Relaxed structures from a DFT study of an adlayer of NH on Si-terminated C49-TiSi2(021) (axes a < c < b)

They can include metastable forms and reference structures, such as a clean host or a free molecule. Learned potentials proposed many of the starting structures, and made any amorphous part.

A slab (H13N13Si60Ti30), relaxed in rev-vdW-DF2 with the first 50 atoms held:
116
Lattice="11.7086 0 0 -1.6479 11.592 0 0 0 25" pbc="T T F"
Si 1.822 2.099 6
Si 10.859 4.418 6
Si 8.188 6.736 6
Si 5.517 9.055 6
Si 2.845 11.373 6
Si 8.806 2.053 6.371
Si 6.135 4.371 6.371
Si 3.464 6.689 6.371
Si 0.793 9.008 6.371
Si 9.83 11.326 6.371
Ti 7.108 0.096 7.026
Ti 4.437 2.414 7.026
Ti 1.766 4.732 7.026
Ti -0.906 7.051 7.026
Ti 8.132 9.369 7.026
Ti 11.299 2.226 7.299
Ti 8.627 4.544 7.299
Ti 5.956 6.863 7.299
Ti 3.285 9.181 7.299
Ti 0.614 11.499 7.299
Si 9.6 0.269 7.954
Si 6.929 2.587 7.954
Si 4.258 4.906 7.954
Si 1.586 7.224 7.954
Si -1.085 9.543 7.954
Si 4.876 0.222 8.325
Si 2.205 2.541 8.325
Si -0.466 4.859 8.325
Si 8.571 7.177 8.325
Si 5.9 9.496 8.325
Si 0.732 0.844 9.162
Si 9.77 3.162 9.162
Si 7.098 5.481 9.162
Si 4.427 7.799 9.162
Si 1.756 10.117 9.162
Si 7.717 0.797 9.533
Si 5.045 3.115 9.533
Si 2.374 5.434 9.533
Si -0.297 7.752 9.533
Si 8.74 10.07 9.533
Ti 3.347 1.158 10.188
Ti 0.676 3.477 10.188
Ti 9.713 5.795 10.188
Ti 7.042 8.114 10.188
Ti 4.371 10.432 10.188
Ti 10.209 0.97 10.46
Ti 7.538 3.289 10.46
Ti 4.866 5.607 10.46
Ti 2.195 7.926 10.46
Ti -0.476 10.244 10.46
Si 5.864 1.314 11.204
Si 3.171 3.632 11.163
Si 0.492 5.998 11.199
Si 9.552 8.288 11.152
Si 6.854 10.621 11.172
Si 1.085 1.298 11.428
Si 10.158 3.607 11.49
Si 7.474 5.921 11.481
Si 4.798 8.184 11.463
Si 2.205 10.593 11.515
Si 6.019 4.181 12.323
Si 8.691 1.936 12.371
Si 3.32 6.484 12.356
Si 0.735 8.973 12.435
Si 9.715 11.225 12.379
Si 3.945 1.789 12.701
Si 1.27 4.174 12.685
Si 10.297 6.481 12.676
Si 7.633 8.846 12.675
Si 4.926 11.045 12.737
Ti 0.554 11.551 13.149
Ti 11.295 2.166 13.329
Ti 8.595 4.604 13.274
Ti 5.909 6.767 13.283
Ti 3.287 9.031 13.281
Ti 10.118 9.024 13.62
Ti 1.025 6.798 13.81
Ti 7.451 11.378 13.765
Ti 6.405 1.972 13.881
Ti 3.867 4.214 13.854
Si 1.959 2.386 14.147
Si 8.546 7.165 14.498
Si 6.001 8.926 14.505
Si 6.451 4.669 14.635
Si 3.595 6.719 14.648
Si 9.079 2.587 14.703
Si 0.159 0.083 14.818
Si 10.637 4.844 14.852
Si 0.998 9.685 14.851
N 5.381 3.411 15.131
N 0.011 8.308 15.07
N 9.069 10.375 15.056
Si 3.999 10.774 15.092
N 8.228 1.181 15.171
N 2.666 3.384 15.342
N 0.428 5.533 15.256
N 6.983 7.647 15.285
N 5.479 0.821 15.408
N 9.203 5.761 15.409
N 0.208 11.2 15.377
N 10.566 3.157 15.468
H 1.161 4.857 15.544
N 2.648 9.699 15.514
H 4.521 1.134 15.583
N 5.461 10.042 15.722
H 2.337 0.227 16.04
H -0.245 7.923 15.984
H 8.864 10.049 16.006
H 7.853 1.004 16.105
H 5.233 3.149 16.107
H 6.655 7.204 16.149
H 2.88 8.918 16.139
H 3.061 3.035 16.218
H 8.695 5.417 16.231
H 11.092 2.774 16.263
H 5.946 10.266 16.593

A slab (H13N13Si60Ti30), relaxed in rev-vdW-DF2 with the first 50 atoms held:
116
Lattice="11.7086 0 0 -1.6479 11.592 0 0 0 25" pbc="T T F"
Si 1.822 2.099 6
Si 10.859 4.418 6
Si 8.188 6.736 6
Si 5.517 9.055 6
Si 2.845 11.373 6
Si 8.806 2.053 6.371
Si 6.135 4.371 6.371
Si 3.464 6.689 6.371
Si 0.793 9.008 6.371
Si 9.83 11.326 6.371
Ti 7.108 0.096 7.026
Ti 4.437 2.414 7.026
Ti 1.766 4.732 7.026
Ti -0.906 7.051 7.026
Ti 8.132 9.369 7.026
Ti 11.299 2.226 7.299
Ti 8.627 4.544 7.299
Ti 5.956 6.863 7.299
Ti 3.285 9.181 7.299
Ti 0.614 11.499 7.299
Si 9.6 0.269 7.954
Si 6.929 2.587 7.954
Si 4.258 4.906 7.954
Si 1.586 7.224 7.954
Si -1.085 9.543 7.954
Si 4.876 0.222 8.325
Si 2.205 2.541 8.325
Si -0.466 4.859 8.325
Si 8.571 7.177 8.325
Si 5.9 9.496 8.325
Si 0.732 0.844 9.162
Si 9.77 3.162 9.162
Si 7.098 5.481 9.162
Si 4.427 7.799 9.162
Si 1.756 10.117 9.162
Si 7.717 0.797 9.533
Si 5.045 3.115 9.533
Si 2.374 5.434 9.533
Si -0.297 7.752 9.533
Si 8.74 10.07 9.533
Ti 3.347 1.158 10.188
Ti 0.676 3.477 10.188
Ti 9.713 5.795 10.188
Ti 7.042 8.114 10.188
Ti 4.371 10.432 10.188
Ti 10.209 0.97 10.46
Ti 7.538 3.289 10.46
Ti 4.866 5.607 10.46
Ti 2.195 7.926 10.46
Ti -0.476 10.244 10.46
Si 3.136 3.641 11.138
Si 9.562 8.278 11.122
Si 5.858 1.326 11.234
Si 0.49 5.972 11.165
Si 6.872 10.633 11.184
Si 1.136 1.32 11.432
Si 7.47 5.93 11.488
Si 4.805 8.224 11.47
Si 2.205 10.578 11.491
Si 10.121 3.618 11.559
Si 5.965 4.261 12.331
Si 3.301 6.549 12.288
Si 9.799 11.198 12.34
Si 0.778 8.919 12.444
Si 8.722 1.899 12.458
Si 7.708 8.844 12.632
Si 3.875 1.844 12.694
Si 1.179 4.151 12.724
Si 10.287 6.426 12.653
Si 5.013 11.117 12.82
Ti 0.6 11.527 13.127
Ti 11.355 2.124 13.309
Ti 5.95 6.891 13.317
Ti 3.305 9.108 13.295
Ti 8.429 4.586 13.412
Ti 10.188 8.976 13.582
Ti 3.672 4.385 13.661
Ti 1.064 6.636 13.743
Ti 7.687 11.267 13.79
Ti 6.288 2.149 13.883
Si 2.053 2.434 14.224
Si 8.549 7.135 14.415
Si 3.738 6.915 14.608
Si 6.171 9.118 14.569
Si 6.048 4.934 14.71
Si 10.837 5.029 14.73
Si 0.253 0.039 14.778
Si 1.03 9.625 14.844
N 7.897 3.11 14.934
Si 9.347 2.143 14.958
N 9.278 10.234 14.992
N 5.082 3.562 15.098
N 2.593 5.682 15.075
N 0.126 8.188 15.098
Si 4.07 10.826 15.135
N 10.705 3.271 15.283
N 9.205 5.669 15.263
N 7.082 7.739 15.282
N 0.276 11.16 15.344
N 5.662 0.904 15.404
N 2.68 9.768 15.493
N 9.036 0.639 15.676
H 2.445 0.219 15.944
H -0.27 2.982 15.936
H 7.61 3.399 15.882
N 5.349 9.912 15.915
H 8.935 10.033 15.935
H 2.424 5.404 16.042
H -0.249 7.947 16.021
H 8.082 0.651 16.06
H 5.032 1.267 16.124
H 4.806 3.339 16.057
H 8.814 5.347 16.155
H 6.75 7.329 16.16
H 2.954 9.059 16.181
H 5.966 10.38 16.584

A slab (H13N13Si60Ti30), relaxed in rev-vdW-DF2 with the first 50 atoms held:
116
Lattice="11.7086 0 0 -1.6479 11.592 0 0 0 25" pbc="T T F"
Si 1.822 2.099 6
Si 10.859 4.418 6
Si 8.188 6.736 6
Si 5.517 9.055 6
Si 2.845 11.373 6
Si 8.806 2.053 6.371
Si 6.135 4.371 6.371
Si 3.464 6.689 6.371
Si 0.793 9.008 6.371
Si 9.83 11.326 6.371
Ti 7.108 0.096 7.026
Ti 4.437 2.414 7.026
Ti 1.766 4.732 7.026
Ti -0.906 7.051 7.026
Ti 8.132 9.369 7.026
Ti 11.299 2.226 7.299
Ti 8.627 4.544 7.299
Ti 5.956 6.863 7.299
Ti 3.285 9.181 7.299
Ti 0.614 11.499 7.299
Si 9.6 0.269 7.954
Si 6.929 2.587 7.954
Si 4.258 4.906 7.954
Si 1.586 7.224 7.954
Si -1.085 9.543 7.954
Si 4.876 0.222 8.325
Si 2.205 2.541 8.325
Si -0.466 4.859 8.325
Si 8.571 7.177 8.325
Si 5.9 9.496 8.325
Si 0.732 0.844 9.162
Si 9.77 3.162 9.162
Si 7.098 5.481 9.162
Si 4.427 7.799 9.162
Si 1.756 10.117 9.162
Si 7.717 0.797 9.533
Si 5.045 3.115 9.533
Si 2.374 5.434 9.533
Si -0.297 7.752 9.533
Si 8.74 10.07 9.533
Ti 3.347 1.158 10.188
Ti 0.676 3.477 10.188
Ti 9.713 5.795 10.188
Ti 7.042 8.114 10.188
Ti 4.371 10.432 10.188
Ti 10.209 0.97 10.46
Ti 7.538 3.289 10.46
Ti 4.866 5.607 10.46
Ti 2.195 7.926 10.46
Ti -0.476 10.244 10.46
Si 3.147 3.642 11.143
Si 9.565 8.274 11.144
Si 5.841 1.304 11.179
Si 0.499 5.99 11.214
Si 6.875 10.621 11.174
Si 1.118 1.335 11.44
Si 10.137 3.611 11.528
Si 7.49 5.934 11.469
Si 4.817 8.204 11.484
Si 2.185 10.583 11.489
Si 5.972 4.218 12.295
Si 3.298 6.563 12.294
Si 8.698 1.924 12.44
Si 9.782 11.217 12.352
Si 0.762 8.923 12.458
Si 7.678 8.818 12.639
Si 3.903 1.857 12.741
Si 1.229 4.151 12.704
Si 10.294 6.444 12.701
Si 4.99 11.068 12.784
Ti 0.581 11.559 13.13
Ti 8.485 4.614 13.327
Ti 6.005 6.794 13.322
Ti 3.275 9.118 13.285
Ti 11.342 2.184 13.367
Ti 10.154 8.992 13.617
Ti 6.307 1.96 13.725
Ti 3.696 4.448 13.661
Ti 7.628 11.256 13.756
Ti 1.128 6.675 13.96
Si 2.088 2.489 14.268
Si 8.533 7.203 14.502
Si 6.097 9.097 14.532
Si 6.106 4.505 14.632
Si 3.835 6.996 14.587
Si 0.206 0.067 14.774
Si 9.045 2.271 14.814
Si 1.003 9.697 14.848
Si 10.503 4.847 14.859
N 7.527 3.27 15.044
N 9.208 10.283 15.013
N 2.781 5.71 15.089
N 0.097 8.274 15.102
Si 4.028 10.862 15.12
N 6.979 7.7 15.26
N 0.23 11.218 15.349
N 5.637 0.941 15.374
N 10.441 3.153 15.422
N 0.222 5.547 15.418
N 9.033 5.711 15.356
N 8.787 0.744 15.498
N 2.642 9.822 15.497
H 0.849 4.818 15.773
H 7.846 0.663 15.897
N 5.306 9.925 15.88
H 2.381 0.284 15.956
H -0.223 7.939 16.016
H 8.895 10.056 15.962
H 5.06 1.391 16.088
H 7.421 3.264 16.073
H 2.636 5.468 16.07
H 6.639 7.298 16.138
H 8.48 5.391 16.157
H 2.916 9.107 16.178
H 10.943 2.831 16.258
H 5.932 10.357 16.566

A slab (H15N15Si60Ti30), relaxed in rev-vdW-DF2 with the first 50 atoms held:
120
Lattice="11.7086 0 0 -1.6479 11.592 0 0 0 25" pbc="T T F"
Si 1.822 2.099 6
Si 10.859 4.418 6
Si 8.188 6.736 6
Si 5.517 9.055 6
Si 2.845 11.373 6
Si 8.806 2.053 6.371
Si 6.135 4.371 6.371
Si 3.464 6.689 6.371
Si 0.793 9.008 6.371
Si 9.83 11.326 6.371
Ti 7.108 0.096 7.026
Ti 4.437 2.414 7.026
Ti 1.766 4.732 7.026
Ti -0.906 7.051 7.026
Ti 8.132 9.369 7.026
Ti 11.299 2.226 7.299
Ti 8.627 4.544 7.299
Ti 5.956 6.863 7.299
Ti 3.285 9.181 7.299
Ti 0.614 11.499 7.299
Si 9.6 0.269 7.954
Si 6.929 2.587 7.954
Si 4.258 4.906 7.954
Si 1.586 7.224 7.954
Si -1.085 9.543 7.954
Si 4.876 0.222 8.325
Si 2.205 2.541 8.325
Si -0.466 4.859 8.325
Si 8.571 7.177 8.325
Si 5.9 9.496 8.325
Si 0.732 0.844 9.162
Si 9.77 3.162 9.162
Si 7.098 5.481 9.162
Si 4.427 7.799 9.162
Si 1.756 10.117 9.162
Si 7.717 0.797 9.533
Si 5.045 3.115 9.533
Si 2.374 5.434 9.533
Si -0.297 7.752 9.533
Si 8.74 10.07 9.533
Ti 3.347 1.158 10.188
Ti 0.676 3.477 10.188
Ti 9.713 5.795 10.188
Ti 7.042 8.114 10.188
Ti 4.371 10.432 10.188
Ti 10.209 0.97 10.46
Ti 7.538 3.289 10.46
Ti 4.866 5.607 10.46
Ti 2.195 7.926 10.46
Ti -0.476 10.244 10.46
Si 5.901 1.311 11.117
Si 3.168 3.62 11.064
Si 9.542 8.315 11.136
Si 0.471 6.033 11.184
Si 6.889 10.641 11.157
Si 1.101 1.31 11.438
Si 10.096 3.617 11.439
Si 7.46 5.971 11.459
Si 4.779 8.174 11.49
Si 2.155 10.515 11.496
Si 6.085 4.205 12.386
Si 3.347 6.465 12.401
Si 8.791 1.98 12.492
Si 0.687 8.977 12.479
Si 9.72 11.285 12.473
Si 4.018 1.816 12.638
Si 1.268 4.202 12.581
Si 7.626 8.778 12.716
Si 4.927 10.984 12.747
Si 10.233 6.516 12.828
Ti 2.284 0.072 13.224
Ti 11.288 2.289 13.173
Ti 8.512 4.591 13.222
Ti 5.951 6.789 13.326
Ti 3.848 4.157 13.436
Ti 3.241 8.885 13.464
Ti 6.508 1.902 13.701
Ti 1.028 6.809 13.741
Ti 10.094 9.063 13.696
Ti 7.454 11.32 13.918
N 2.878 2.205 14.179
Si 10.862 4.608 14.235
Si 8.383 7.143 14.316
Si 5.759 9.21 14.256
Si 3.024 11.447 14.276
Si 1.643 3.47 14.819
Si 6.115 4.601 14.798
Si 0.354 0.389 14.905
H 3.544 1.94 14.937
Si 0.889 9.795 14.918
Si 3.751 5.988 15.025
N 2.681 7.314 15.035
N 8.386 1.322 15.216
Si 8.295 3.026 15.208
N 0.569 4.964 15.222
N -0.024 8.362 15.155
N 9.196 10.789 15.151
N 5.402 1.064 15.257
N 0.39 2.157 15.346
N 2.613 9.992 15.292
N 9.525 4.261 15.412
N 6.454 10.207 15.464
N 0.221 11.328 15.534
N 3.064 4.397 15.585
N 5.411 6.107 15.552
H 2.333 7.658 15.938
H 8.024 0.811 16.034
H -0.335 2.507 15.985
H 2.49 0.34 16.082
H 5.927 0.702 16.063
N 6.917 3.681 16.081
H 3.75 3.824 16.09
H 9.242 4.989 16.085
H -0.395 8.091 16.072
H 3.115 9.732 16.148
H 9.007 10.454 16.104
H 0.492 5.245 16.208
H 7.041 9.72 16.152
H 5.835 6.646 16.316
H 6.373 3.168 16.779

A slab (H15N15Si60Ti30), relaxed in rev-vdW-DF2 with the first 50 atoms held:
120
Lattice="11.7086 0 0 -1.6479 11.592 0 0 0 25" pbc="T T F"
Si 1.822 2.099 6
Si 10.859 4.418 6
Si 8.188 6.736 6
Si 5.517 9.055 6
Si 2.845 11.373 6
Si 8.806 2.053 6.371
Si 6.135 4.371 6.371
Si 3.464 6.689 6.371
Si 0.793 9.008 6.371
Si 9.83 11.326 6.371
Ti 7.108 0.096 7.026
Ti 4.437 2.414 7.026
Ti 1.766 4.732 7.026
Ti -0.906 7.051 7.026
Ti 8.132 9.369 7.026
Ti 11.299 2.226 7.299
Ti 8.627 4.544 7.299
Ti 5.956 6.863 7.299
Ti 3.285 9.181 7.299
Ti 0.614 11.499 7.299
Si 9.6 0.269 7.954
Si 6.929 2.587 7.954
Si 4.258 4.906 7.954
Si 1.586 7.224 7.954
Si -1.085 9.543 7.954
Si 4.876 0.222 8.325
Si 2.205 2.541 8.325
Si -0.466 4.859 8.325
Si 8.571 7.177 8.325
Si 5.9 9.496 8.325
Si 0.732 0.844 9.162
Si 9.77 3.162 9.162
Si 7.098 5.481 9.162
Si 4.427 7.799 9.162
Si 1.756 10.117 9.162
Si 7.717 0.797 9.533
Si 5.045 3.115 9.533
Si 2.374 5.434 9.533
Si -0.297 7.752 9.533
Si 8.74 10.07 9.533
Ti 3.347 1.158 10.188
Ti 0.676 3.477 10.188
Ti 9.713 5.795 10.188
Ti 7.042 8.114 10.188
Ti 4.371 10.432 10.188
Ti 10.209 0.97 10.46
Ti 7.538 3.289 10.46
Ti 4.866 5.607 10.46
Ti 2.195 7.926 10.46
Ti -0.476 10.244 10.46
Si 3.143 3.644 11.136
Si 9.565 8.269 11.118
Si 5.872 1.324 11.225
Si 0.485 5.997 11.171
Si 6.862 10.615 11.181
Si 1.101 1.311 11.414
Si 10.093 3.587 11.533
Si 7.456 5.965 11.521
Si 4.826 8.208 11.489
Si 2.217 10.592 11.498
Si 9.788 11.202 12.333
Si 8.695 1.854 12.415
Si 6.02 4.309 12.388
Si 3.342 6.517 12.354
Si 0.771 8.968 12.416
Si 3.896 1.838 12.646
Si 7.687 8.801 12.606
Si 1.186 4.19 12.682
Si 10.256 6.414 12.653
Si 4.998 11.077 12.819
Ti 0.585 11.561 13.12
Ti 11.299 2.147 13.305
Ti 3.286 9.069 13.281
Ti 8.436 4.564 13.419
Ti 5.88 6.864 13.459
Ti 10.198 8.97 13.575
Ti 3.798 4.24 13.674
Ti 7.668 11.22 13.747
Ti 0.989 6.767 13.768
Ti 6.307 2.12 13.862
Si 1.95 2.383 14.115
Si 8.656 7.144 14.465
Si 6.179 9.13 14.576
Si 3.364 6.763 14.659
Si 0.217 0.055 14.768
Si 10.673 4.812 14.811
Si 1.017 9.723 14.826
N 7.924 3.047 14.85
Si 9.32 2.021 14.964
N 9.268 10.234 14.971
N 5.222 3.505 15.051
N 0.062 8.322 15.053
Si 4.076 10.775 15.156
N 2.65 3.341 15.335
Si 6.04 5.024 15.283
N 0.397 5.547 15.329
N 9.173 5.641 15.331
N 7.17 7.762 15.252
N 0.258 11.247 15.342
N 5.703 0.861 15.38
N 10.629 3.125 15.419
N 2.648 9.783 15.501
N 8.952 0.52 15.648
N 4.832 6.338 15.573
H 1.951 4.042 15.652
H 4.592 3.181 15.8
H 7.619 3.383 15.78
H 8.909 10.032 15.908
H 2.403 0.305 15.963
H 7.981 0.551 15.991
H -0.294 8.045 15.973
N 5.314 9.817 15.966
H -0.362 2.863 16.099
H 5.229 1.256 16.198
H 8.638 5.326 16.15
H 6.948 7.387 16.182
H 2.878 9.04 16.17
H 0.406 5.937 16.276
H 5.078 7.055 16.265
H 5.925 10.301 16.634

A slab (H15N15Si60Ti30), relaxed in rev-vdW-DF2 with the first 50 atoms held:
120
Lattice="11.7086 0 0 -1.6479 11.592 0 0 0 25" pbc="T T F"
Si 1.822 2.099 6
Si 10.859 4.418 6
Si 8.188 6.736 6
Si 5.517 9.055 6
Si 2.845 11.373 6
Si 8.806 2.053 6.371
Si 6.135 4.371 6.371
Si 3.464 6.689 6.371
Si 0.793 9.008 6.371
Si 9.83 11.326 6.371
Ti 7.108 0.096 7.026
Ti 4.437 2.414 7.026
Ti 1.766 4.732 7.026
Ti -0.906 7.051 7.026
Ti 8.132 9.369 7.026
Ti 11.299 2.226 7.299
Ti 8.627 4.544 7.299
Ti 5.956 6.863 7.299
Ti 3.285 9.181 7.299
Ti 0.614 11.499 7.299
Si 9.6 0.269 7.954
Si 6.929 2.587 7.954
Si 4.258 4.906 7.954
Si 1.586 7.224 7.954
Si -1.085 9.543 7.954
Si 4.876 0.222 8.325
Si 2.205 2.541 8.325
Si -0.466 4.859 8.325
Si 8.571 7.177 8.325
Si 5.9 9.496 8.325
Si 0.732 0.844 9.162
Si 9.77 3.162 9.162
Si 7.098 5.481 9.162
Si 4.427 7.799 9.162
Si 1.756 10.117 9.162
Si 7.717 0.797 9.533
Si 5.045 3.115 9.533
Si 2.374 5.434 9.533
Si -0.297 7.752 9.533
Si 8.74 10.07 9.533
Ti 3.347 1.158 10.188
Ti 0.676 3.477 10.188
Ti 9.713 5.795 10.188
Ti 7.042 8.114 10.188
Ti 4.371 10.432 10.188
Ti 10.209 0.97 10.46
Ti 7.538 3.289 10.46
Ti 4.866 5.607 10.46
Ti 2.195 7.926 10.46
Ti -0.476 10.244 10.46
Si 5.827 1.32 11.14
Si 3.171 3.647 11.156
Si 0.509 6 11.182
Si 9.547 8.322 11.152
Si 6.882 10.605 11.178
Si 10.118 3.6 11.45
Si 1.072 1.357 11.494
Si 7.517 5.947 11.456
Si 4.744 8.191 11.469
Si 2.176 10.527 11.48
Si 8.68 1.913 12.384
Si 6.125 4.292 12.441
Si 3.349 6.431 12.377
Si 0.685 8.949 12.447
Si 9.695 11.312 12.479
Si 3.903 1.792 12.634
Si 1.263 4.157 12.666
Si 10.269 6.544 12.736
Si 7.662 8.809 12.712
Si 4.885 10.992 12.74
Ti 0.595 11.532 13.126
Ti 8.612 4.528 13.193
Ti 5.973 6.822 13.205
Ti 11.123 2.324 13.364
Ti 3.186 8.998 13.415
Ti 6.436 1.93 13.638
Ti 3.922 4.103 13.718
Ti 10.098 9.096 13.671
Ti 1.12 6.803 13.756
Ti 7.406 11.3 13.921
Si 5.718 9.181 14.174
Si 4.709 0.012 14.258
Si 10.749 5.148 14.643
Si 8.835 7.071 14.716
Si 8.817 2.595 14.823
Si 0.299 0.302 14.863
N 5.555 3.334 14.93
Si 1.296 3.413 14.944
Si 0.952 9.809 14.89
Si 4.279 6.585 14.959
N 7.83 1.193 15.06
N 7.146 6.59 15.094
N 2.727 7.323 15.06
Si 6.407 4.875 15.197
N 0.055 8.377 15.151
N 9.134 10.742 15.183
N 2.931 3.394 15.334
N 2.672 10.111 15.284
N 8.025 4.116 15.443
N 6.423 10.082 15.43
N 0.237 11.352 15.425
N 0.304 2.013 15.477
N 0.594 4.938 15.465
H 5.236 2.912 15.813
N 9.856 6.088 15.838
H 6.75 7.152 15.856
H 2.454 0.398 15.993
H 7.56 0.801 15.964
H 3.32 2.701 15.978
H 8.67 4.744 15.959
H 2.4 7.662 15.973
H -0.27 8.113 16.085
H 7.046 9.584 16.076
H 3.195 9.863 16.131
H 8.97 10.388 16.131
H 11.296 2.231 16.176
N 5.058 5.692 16.245
H 0.742 5.293 16.414
H 10.324 6.53 16.633
H 4.486 5.109 16.864

A slab (H20N20Si60Ti30), relaxed in rev-vdW-DF2 with the first 50 atoms held:
130
Lattice="11.7086 0 0 -1.6479 11.592 0 0 0 25" pbc="T T F"
Si 1.822 2.099 6
Si 10.859 4.418 6
Si 8.188 6.736 6
Si 5.517 9.055 6
Si 2.845 11.373 6
Si 8.806 2.053 6.371
Si 6.135 4.371 6.371
Si 3.464 6.689 6.371
Si 0.793 9.008 6.371
Si 9.83 11.326 6.371
Ti 7.108 0.096 7.026
Ti 4.437 2.414 7.026
Ti 1.766 4.732 7.026
Ti -0.906 7.051 7.026
Ti 8.132 9.369 7.026
Ti 11.299 2.226 7.299
Ti 8.627 4.544 7.299
Ti 5.956 6.863 7.299
Ti 3.285 9.181 7.299
Ti 0.614 11.499 7.299
Si 9.6 0.269 7.954
Si 6.929 2.587 7.954
Si 4.258 4.906 7.954
Si 1.586 7.224 7.954
Si -1.085 9.543 7.954
Si 4.876 0.222 8.325
Si 2.205 2.541 8.325
Si -0.466 4.859 8.325
Si 8.571 7.177 8.325
Si 5.9 9.496 8.325
Si 0.732 0.844 9.162
Si 9.77 3.162 9.162
Si 7.098 5.481 9.162
Si 4.427 7.799 9.162
Si 1.756 10.117 9.162
Si 7.717 0.797 9.533
Si 5.045 3.115 9.533
Si 2.374 5.434 9.533
Si -0.297 7.752 9.533
Si 8.74 10.07 9.533
Ti 3.347 1.158 10.188
Ti 0.676 3.477 10.188
Ti 9.713 5.795 10.188
Ti 7.042 8.114 10.188
Ti 4.371 10.432 10.188
Ti 10.209 0.97 10.46
Ti 7.538 3.289 10.46
Ti 4.866 5.607 10.46
Ti 2.195 7.926 10.46
Ti -0.476 10.244 10.46
Si 5.951 1.292 11.119
Si 3.162 3.6 11.086
Si 9.559 8.272 11.174
Si 0.419 6.034 11.263
Si 6.892 10.59 11.255
Si 1.095 1.299 11.432
Si 10.123 3.683 11.514
Si 7.465 5.94 11.466
Si 4.743 8.169 11.502
Si 2.271 10.558 11.557
Si 6.062 4.164 12.276
Si 3.268 6.376 12.366
Si 4.068 1.737 12.521
Si 8.762 2.046 12.481
Si 0.795 8.991 12.472
Si 9.696 11.273 12.474
Si 1.294 4.176 12.606
Si 4.903 11.001 12.698
Si 10.137 6.493 12.811
Si 7.65 8.775 12.83
Ti 11.255 2.2 13.168
Ti 0.604 11.588 13.152
Ti 5.776 6.596 13.29
Ti 8.394 4.629 13.367
Ti 3.909 4.037 13.529
Ti 3.357 8.597 13.64
Ti 10.226 9.042 13.628
Ti 6.471 2.011 13.73
Ti 0.975 6.828 13.792
Ti 7.394 11.524 13.896
N 3.006 1.923 14.055
Si 1.686 3.031 14.58
N 6.986 5.653 14.723
N 5.093 7.956 14.727
H 3.679 1.567 14.788
Si 0.376 0.231 14.867
N 5.377 3.405 14.916
Si 6.461 8.998 14.911
Si 1.088 9.753 14.857
N 0.211 5.351 15.024
Si 4.139 10.874 14.956
N 0.111 8.373 15.138
N 8.257 1.446 15.204
N 2.569 7.023 15.168
N 9.073 10.868 15.227
N 5.388 0.888 15.273
N 0.421 1.986 15.261
Si 10.234 5.042 15.274
Si 3.606 5.655 15.335
H 7.431 6.365 15.313
Si 9.092 7.833 15.432
N 0.323 11.25 15.443
Si 8.502 3.145 15.547
N 2.79 9.787 15.472
H 4.915 2.778 15.585
N 2.675 4.095 15.602
N 5.719 10.414 15.635
H 4.885 7.581 15.665
H -0.34 2.461 15.818
Si 6.146 4.626 15.839
H 0.732 5.336 15.913
H 2.547 0.297 16.005
H 7.855 0.983 16.028
H 2.172 7.391 16.042
H -0.115 8.023 16.076
N 7.583 8.361 16.118
H 5.698 1.216 16.199
H 8.897 10.553 16.189
H 3.202 3.537 16.288
N 10.029 3.607 16.327
N 9.61 6.425 16.283
H 3.002 9.191 16.28
N 4.854 5.576 16.611
H 6.031 10.705 16.563
N 7.275 3.707 16.785
H 7.16 7.902 16.932
H 9.027 6.113 17.064
H 10.185 3.594 17.343
H 7.694 4.085 17.635
H 4.603 5.416 17.589
